Relaxed structures: Mg5AgIn4

Films of Mg5AgIn4 with (110) faces were cut to different thicknesses. Each has the bulk's composition, and bare surfaces. Indices refer to the conventional cell of the ordered crystal (P4/mmm). The in-plane lattice was held at the bulk's, and all atoms relaxed.

Mg5AgIn4 (P4/mmm), relaxed in r2SCAN+SOC:
{"group": "P4/mmm", "cell": {"a": 3.281, "c": 20.246}, "sites": [["Ag", "1d", 0.5, 0.5, 0.5], ["In", "2h", 0.5, 0.5, 0.1056], ["In", "2h", 0.5, 0.5, 0.3146], ["Mg", "1a", 0, 0, 0], ["Mg", "2g", 0, 0, 0.2111], ["Mg", "2g", 0, 0, 0.4184]]}

The (110) surface of Mg5AgIn4 (P4/mmm), 4.6 Å film, relaxed in r2SCAN:
20
Lattice="20.2578 0 0 0 4.6419 0 0 0 15.3115" pbc="T T F"
In 6.454 0 6.381
In 13.804 0 6.381
Mg 8.398 2.321 6.426
Mg 11.86 2.321 6.426
In 2.145 0 6.527
In 18.113 0 6.527
Mg 0 2.321 6.527
Mg 4.422 2.321 6.571
Mg 15.836 2.321 6.571
Ag 10.129 0 6.694
Ag 10.129 2.321 8.618
Mg 4.422 0 8.74
Mg 15.836 0 8.74
Mg 0 0 8.785
In 2.145 2.321 8.785
In 18.113 2.321 8.785
Mg 8.398 0 8.886
Mg 11.86 0 8.886
In 6.454 2.321 8.93
In 13.804 2.321 8.93

The (110) surface of Mg5AgIn4 (P4/mmm), 4.6 Å film, relaxed in PBEsol:
20
Lattice="20.1822 0 0 0 4.6228 0 0 0 15.3115" pbc="T T F"
In 6.418 0 6.382
In 13.764 0 6.382
Mg 8.371 2.311 6.407
Mg 11.811 2.311 6.407
In 2.143 0 6.525
In 18.039 0 6.525
Mg 0 2.311 6.507
Mg 4.392 2.311 6.542
Mg 15.79 2.311 6.542
Ag 10.091 0 6.72
Ag 10.091 2.311 8.591
Mg 0 0 8.804
Mg 4.392 0 8.77
Mg 15.79 0 8.77
In 2.143 2.311 8.787
In 18.039 2.311 8.787
Mg 8.371 0 8.905
Mg 11.811 0 8.905
In 6.418 2.311 8.93
In 13.764 2.311 8.93

The (110) surface of Mg5AgIn4 (P4/mmm), 4.6 Å film, relaxed in r2SCAN+SOC:
20
Lattice="20.2464 0 0 0 4.6402 0 0 0 15.3115" pbc="T T F"
In 6.448 0 6.383
In 13.798 0 6.383
Mg 8.395 2.32 6.424
Mg 11.851 2.32 6.424
In 2.149 0 6.527
In 18.097 0 6.527
Mg 0 2.32 6.53
Mg 4.415 2.32 6.569
Mg 15.831 2.32 6.569
Ag 10.123 0 6.698
Ag 10.123 2.32 8.613
Mg 4.415 0 8.742
Mg 15.831 0 8.742
Mg 0 0 8.781
In 2.149 2.32 8.785
In 18.097 2.32 8.785
Mg 8.395 0 8.888
Mg 11.851 0 8.888
In 6.448 2.32 8.928
In 13.798 2.32 8.928

The (110) surface of Mg5AgIn4 (P4/mmm), 6.9 Å film, relaxed in r2SCAN:
30
Lattice="20.2578 0 0 0 4.6419 0 0 0 17.6229" pbc="T T F"
In 6.457 0 6.316
In 13.8 0 6.316
Mg 8.513 2.321 6.408
Mg 11.745 2.321 6.408
In 2.209 0 6.514
In 18.049 0 6.514
Mg 4.427 2.321 6.541
Mg 15.83 2.321 6.541
Ag 10.129 0 6.604
Mg 0 2.321 6.634
Mg 0 0 8.811
Mg 4.455 0 8.811
Mg 8.464 0 8.811
Mg 11.794 0 8.811
Mg 15.803 0 8.811
In 2.238 2.321 8.811
In 6.506 2.321 8.811
Ag 10.129 2.321 8.811
In 13.752 2.321 8.811
In 18.02 2.321 8.811
Ag 10.129 0 11.019
Mg 0 2.321 10.989
In 2.209 0 11.109
In 18.049 0 11.109
Mg 4.427 2.321 11.082
Mg 15.83 2.321 11.082
Mg 8.513 2.321 11.215
Mg 11.745 2.321 11.215
In 6.457 0 11.306
In 13.8 0 11.306

The (110) surface of Mg5AgIn4 (P4/mmm), 6.9 Å film, relaxed in PBEsol:
30
Lattice="20.1822 0 0 0 4.6228 0 0 0 17.6229" pbc="T T F"
In 6.414 0 6.357
In 13.769 0 6.357
Mg 8.49 2.311 6.413
Mg 11.692 2.311 6.413
Mg 4.385 2.311 6.517
Mg 15.797 2.311 6.517
In 2.19 0 6.558
Ag 10.091 0 6.624
In 17.992 0 6.558
Mg 0 2.311 6.589
Mg 0 0 8.811
Mg 4.414 0 8.811
Mg 8.429 0 8.811
Mg 11.753 0 8.811
Mg 15.768 0 8.811
In 2.204 2.311 8.811
In 6.456 2.311 8.811
Ag 10.091 2.311 8.811
In 13.726 2.311 8.811
In 17.978 2.311 8.811
Ag 10.091 0 10.998
Mg 0 2.311 11.034
In 2.19 0 11.065
In 17.992 0 11.065
Mg 4.385 2.311 11.106
Mg 15.797 2.311 11.106
Mg 8.49 2.311 11.21
Mg 11.692 2.311 11.21
In 6.414 0 11.266
In 13.769 0 11.266

The (110) surface of Mg5AgIn4 (P4/mmm), 6.9 Å film, relaxed in r2SCAN+SOC:
30
Lattice="20.2464 0 0 0 4.6402 0 0 0 17.6229" pbc="T T F"
In 6.456 0 6.314
In 13.791 0 6.314
Mg 8.505 2.32 6.41
Mg 11.742 2.32 6.41
In 2.21 0 6.531
In 18.037 0 6.531
Mg 4.433 2.32 6.539
Mg 15.813 2.32 6.539
Ag 10.123 0 6.612
Mg 0 2.32 6.637
Mg 0 0 8.811
Mg 4.46 0 8.811
Mg 8.452 0 8.811
Mg 11.794 0 8.811
Mg 15.786 0 8.811
In 2.24 2.32 8.811
In 6.502 2.32 8.811
Ag 10.123 2.32 8.811
In 13.745 2.32 8.811
In 18.007 2.32 8.811
Ag 10.123 0 11.011
Mg 0 2.32 10.986
In 2.21 0 11.092
In 18.037 0 11.092
Mg 4.433 2.32 11.084
Mg 15.813 2.32 11.084
Mg 8.505 2.32 11.213
Mg 11.742 2.32 11.213
In 6.456 0 11.309
In 13.791 0 11.309

The (110) surface of Mg5AgIn4 (P4/mmm), 9.2 Å film, relaxed in r2SCAN:
40
Lattice="20.2578 0 0 0 4.6419 0 0 0 19.9344" pbc="T T F"
In 6.378 0 6.331
In 13.879 0 6.331
Mg 8.483 2.321 6.411
Mg 11.775 2.321 6.411
In 2.116 0 6.468
In 18.141 0 6.468
Mg 0 2.321 6.52
Mg 4.245 2.321 6.458
Mg 16.013 2.321 6.458
Ag 10.129 0 6.66
In 6.382 2.321 8.699
In 13.876 2.321 8.699
Mg 0 0 8.835
Mg 4.332 0 8.797
Mg 8.397 0 8.809
Mg 11.861 0 8.809
Mg 15.926 0 8.797
In 2.167 2.321 8.805
Ag 10.129 2.321 8.846
In 18.091 2.321 8.805
In 2.167 0 11.129
Ag 10.129 0 11.088
In 18.091 0 11.129
Mg 0 2.321 11.1
Mg 4.332 2.321 11.138
Mg 8.397 2.321 11.125
Mg 11.861 2.321 11.125
Mg 15.926 2.321 11.138
In 6.382 0 11.236
In 13.876 0 11.236
Ag 10.129 2.321 13.275
Mg 0 0 13.414
Mg 4.245 0 13.477
Mg 8.483 0 13.523
Mg 11.775 0 13.523
Mg 16.013 0 13.477
In 2.116 2.321 13.466
In 18.141 2.321 13.466
In 6.378 2.321 13.603
In 13.879 2.321 13.603

The (110) surface of Mg5AgIn4 (P4/mmm), 9.2 Å film, relaxed in PBEsol:
40
Lattice="20.1822 0 0 0 4.6228 0 0 0 19.9344" pbc="T T F"
In 6.342 0 6.369
In 13.84 0 6.369
Mg 4.22 2.311 6.433
Mg 8.45 2.311 6.431
Mg 11.732 2.311 6.431
Mg 15.962 2.311 6.433
In 2.108 0 6.489
In 18.074 0 6.489
Mg 0 2.311 6.497
Ag 10.091 0 6.699
In 6.333 2.311 8.73
In 13.849 2.311 8.73
Mg 0 0 8.833
Mg 4.287 0 8.799
Mg 8.366 0 8.827
Mg 11.817 0 8.827
Mg 15.895 0 8.799
In 2.149 2.311 8.812
Ag 10.091 2.311 8.841
In 18.034 2.311 8.812
In 2.149 0 11.123
Ag 10.091 0 11.093
In 18.034 0 11.123
Mg 0 2.311 11.101
Mg 4.287 2.311 11.136
Mg 8.366 2.311 11.107
Mg 11.817 2.311 11.107
Mg 15.895 2.311 11.136
In 6.333 0 11.205
In 13.849 0 11.205
Ag 10.091 2.311 13.235
Mg 0 0 13.438
In 2.108 2.311 13.445
In 18.074 2.311 13.445
Mg 4.22 0 13.501
Mg 8.45 0 13.503
Mg 11.732 0 13.503
Mg 15.962 0 13.501
In 6.342 2.311 13.565
In 13.84 2.311 13.565

The (110) surface of Mg5AgIn4 (P4/mmm), 9.2 Å film, relaxed in r2SCAN+SOC:
40
Lattice="20.2464 0 0 0 4.6402 0 0 0 19.9344" pbc="T T F"
In 6.377 0 6.332
In 13.87 0 6.332
Mg 8.478 2.32 6.411
Mg 11.769 2.32 6.411
In 2.118 0 6.471
In 18.129 0 6.471
Mg 0 2.32 6.518
Mg 4.246 2.32 6.457
Mg 16.001 2.32 6.457
Ag 10.123 0 6.662
In 6.378 2.32 8.698
In 13.868 2.32 8.698
Mg 0 0 8.835
Mg 4.33 0 8.799
Mg 8.392 0 8.811
Mg 11.854 0 8.811
Mg 15.917 0 8.799
In 2.165 2.32 8.802
Ag 10.123 2.32 8.844
In 18.081 2.32 8.802
In 2.165 0 11.132
Ag 10.123 0 11.09
In 18.081 0 11.132
Mg 0 2.32 11.099
Mg 4.33 2.32 11.136
Mg 8.392 2.32 11.123
Mg 11.854 2.32 11.123
Mg 15.917 2.32 11.136
In 6.378 0 11.236
In 13.868 0 11.236
Ag 10.123 2.32 13.272
Mg 0 0 13.416
Mg 4.246 0 13.478
Mg 8.478 0 13.524
Mg 11.769 0 13.524
Mg 16.001 0 13.478
In 2.118 2.32 13.463
In 18.129 2.32 13.463
In 6.377 2.32 13.602
In 13.87 2.32 13.602
